Relaxed structures: Fm-3m Pt(111) on P63/mmc WSe2(0001)

4 cells of Pt(111) on 3 of WSe2(0001), with [1-10] along [1-100]; the film is strained by +2.7% and +2.7% in the plane and −3.2% along its normal. The learned potential PET-MAD placed the film on the substrate, for up to three pairs of terminations. DFT then relaxed up to 6 Å on each side of the interface, with the rest of the substrate held and the rest of the film rigid, and the same atoms of each slab alone.

The interface (Pt24Se24W12), relaxed in r2SCAN+rVV10:
60
Lattice="0 5.7146 0 -4.949 -2.8573 0 0 0 50.4" pbc="T T F"
Se -4.942 0.946 6.933
Se -1.643 0.946 6.933
Se -3.293 3.803 6.933
W -4.945 -0.959 8.596
W -3.296 1.898 8.596
W -1.646 4.755 8.596
Se -4.945 0.945 10.257
Se -1.646 0.945 10.257
Se -3.295 3.802 10.257
Se -1.65 -0.952 13.573
Se -3.299 1.905 13.573
Se 0 1.905 13.573
W -3.299 -1.905 15.239
W -1.65 0.952 15.239
W 0 3.81 15.239
Se -1.65 -0.952 16.905
Se -3.299 1.905 16.905
Se 0 1.905 16.905
Se -3.299 -1.905 20.114
Se -1.65 0.952 20.114
Se 0 3.81 20.114
W -1.65 -0.952 21.78
W -3.299 1.905 21.78
W 0 1.905 21.78
Se -3.299 -1.905 23.447
Se -1.65 0.952 23.447
Se 0 3.81 23.447
Se -1.669 -0.903 26.686
Se -3.313 1.954 26.686
Se -0.017 1.961 26.685
W -3.319 -1.854 28.35
W -1.663 1.004 28.351
W -0.017 3.865 28.352
Se -1.685 -0.908 30.027
Se -3.3 1.95 30.029
Se -0.015 1.975 30.029
Pt -2.4 -1.304 32.503
Pt -2.533 1.544 32.509
Pt -0.004 2.859 32.508
Pt -4.936 -2.775 32.592
Pt -4.076 -1.364 34.756
Pt -1.661 0.118 34.758
Pt -4.158 1.471 34.754
Pt -1.649 2.932 34.754
Pt -3.297 0.082 36.919
Pt -0.806 1.516 36.919
Pt -3.294 2.923 36.918
Pt -0.835 4.375 36.921
Pt -4.942 -2.772 39.084
Pt -2.467 -1.343 39.084
Pt -4.942 0.085 39.084
Pt -2.467 1.514 39.084
Pt -4.115 -1.341 41.258
Pt -1.64 0.087 41.258
Pt -4.115 1.516 41.258
Pt -1.64 2.945 41.258
Pt -3.286 0.091 43.47
Pt -0.812 1.52 43.47
Pt -3.286 2.949 43.47
Pt -0.812 4.377 43.47

The strained slab of Fm-3m Pt(111) alone (Pt24), relaxed in r2SCAN+rVV10:
24
Lattice="0 5.7146 0 -4.949 -2.8573 0 0 0 24" pbc="T T F"
Pt -2.477 -1.361 6.548
Pt -0.002 0.068 6.548
Pt -2.477 1.496 6.548
Pt -0.002 2.925 6.548
Pt -4.128 -1.365 8.762
Pt -1.653 0.064 8.762
Pt -4.127 1.493 8.762
Pt -1.653 2.921 8.762
Pt -3.292 0.081 10.927
Pt -0.818 1.51 10.927
Pt -3.292 2.939 10.927
Pt -0.818 4.367 10.927
Pt -4.939 -2.772 13.087
Pt -2.465 -1.343 13.087
Pt -4.939 0.085 13.087
Pt -2.465 1.514 13.087
Pt -4.112 -1.341 15.261
Pt -1.638 0.087 15.261
Pt -4.112 1.516 15.261
Pt -1.638 2.945 15.261
Pt -3.284 0.091 17.474
Pt -0.81 1.52 17.474
Pt -3.284 2.949 17.474
Pt -0.81 4.377 17.474
